Relaxed structures from a DFT study of the aqueous equilibrium [Pd(H2O)4]²⁺ + C2O4²⁻ ⇌ [Pd(C2O4)(H2O)2] + 2 H2O; ligand, in any protonation state: oxalate

They can include metastable forms and fragments. Learned potentials proposed many of the starting structures.

A dissolved species (2 C, 4 H, 6 O and 1 Pd atoms, singlet), relaxed in B3LYP-D4 in a continuum of water:
13
pbc="F F F"
Pd -0.137 -0.135 0.44
O -0.102 1.526 -0.657
C 0.385 1.352 -1.848
O 0.495 2.238 -2.683
C 0.838 -0.106 -2.161
O 0.665 -0.951 -1.19
O 1.315 -0.396 -3.249
O -1.031 0.785 2.079
O -0.089 -1.9 1.544
H -1.137 1.745 1.954
H -0.514 0.682 2.898
H 0.286 -2.647 1.044
H -0.973 -2.193 1.829

A dissolved species (2 C, 4 H, 6 O and 1 Pd atoms, singlet), relaxed in B3LYP-D4 in a continuum of water:
13
pbc="F F F"
Pd -0.312 0.156 0.346
O -0.491 -1.036 -1.238
C 0.648 -1.402 -1.744
O 0.766 -2.131 -2.718
C 1.901 -0.837 -1.009
O 1.637 -0.072 0.007
O 3.03 -1.113 -1.387
O -2.371 0.265 0.636
O -0.059 1.387 2.008
H -2.666 1.098 1.044
H 0.029 2.323 1.754
H -2.87 0.184 -0.196
H 0.757 1.178 2.496

A dissolved species (2 C, 4 H, 6 O and 1 Pd atoms, singlet), relaxed in B3LYP-D4 in a continuum of water:
13
pbc="F F F"
Pd -0.001 -0.195 0.446
O -0.862 -0.529 -1.317
C -0.503 0.314 -2.237
O -0.911 0.291 -3.389
C 0.516 1.398 -1.769
O 0.871 1.309 -0.523
O 0.928 2.249 -2.544
O 0.901 0.247 2.27
O -0.915 -1.824 1.368
H 1.436 1.061 2.231
H -1.456 -1.567 2.136
H -1.518 -2.301 0.77
H 1.515 -0.453 2.558

A dissolved species (2 C, 4 H, 6 O and 1 Pd atoms, singlet), relaxed in B3LYP-D4 in a continuum of water:
13
pbc="F F F"
Pd 0.408 -0.106 0.244
O -1.552 -0.446 0.328
C -2.166 -0.222 -0.794
O -3.369 -0.366 -0.961
C -1.247 0.259 -1.958
O 0.009 0.369 -1.649
O -1.708 0.504 -3.063
O 2.45 0.23 0.019
O 0.756 -0.647 2.225
H 2.893 0.515 0.839
H 0.874 0.129 2.803
H 0.007 -1.14 2.607
H 2.647 0.92 -0.64

A dissolved species (2 C, 4 H, 6 O and 1 Pd atoms, singlet), relaxed in B3LYP-D4 in a continuum of water:
13
pbc="F F F"
Pd 0.137 -0.382 -0.215
O 0.123 0.483 1.578
C -0.761 1.428 1.692
O -0.938 2.085 2.708
C -1.613 1.684 0.412
O -1.324 0.918 -0.596
O -2.477 2.549 0.395
O 1.638 -1.736 0.279
O 0.012 -1.225 -2.117
H 0.633 -1.961 -2.259
H 2.442 -1.616 -0.258
H 0.202 -0.581 -2.823
H 1.927 -1.646 1.205

A dissolved species with 12 outer waters (2 C, 28 H, 18 O and 1 Pd atoms, singlet), relaxed in B3LYP-D4 in a continuum of water:
49
pbc="F F F"
Pd 1.029 -0.133 -0.38
O 1.235 1.709 -1.206
C 1.164 1.7 -2.509
O 1.293 2.688 -3.214
C 0.875 0.301 -3.126
O 0.704 -0.647 -2.269
O 0.817 0.137 -4.342
O 1.338 0.439 1.577
O 0.702 -2.059 0.253
H 1.981 1.211 1.72
H 1.665 -0.34 2.113
H 0.847 -2.701 -0.516
H -0.3 -2.093 0.414
O -1.834 -4.338 -1.073
H -1.953 -3.595 -0.437
H -1.998 -5.143 -0.559
O 2.916 2.471 1.975
H 2.805 2.806 2.878
H 2.537 3.174 1.379
O 2.044 -1.878 2.674
H 1.588 -2.262 1.894
H 1.517 -2.153 3.44
O -1.895 -2.047 0.485
H -2.168 -1.292 -0.097
H -2.17 -1.788 1.4
O -1.457 2.367 -0.058
H -1.38 1.999 0.855
H -0.571 2.241 -0.444
O -2.575 0.036 -1.154
H -2.236 0.89 -0.797
H -3.534 0.156 -1.223
O -1.138 1.234 2.443
H -1.06 1.874 3.167
H -0.215 0.948 2.24
O 1.85 4.106 0.125
H 1.632 3.328 -0.431
H 0.972 4.485 0.364
O -0.756 4.996 0.627
H -1.14 4.116 0.404
H -0.972 5.13 1.563
O 0.768 -2.842 -4.375
H 1.481 -3.155 -4.952
H 0.799 -1.866 -4.441
O 0.812 -3.815 -1.71
H 0.83 -3.436 -2.618
H -0.122 -4.102 -1.568
O -2.547 -1.078 2.951
H -2.136 -1.546 3.694
H -2.042 -0.234 2.866
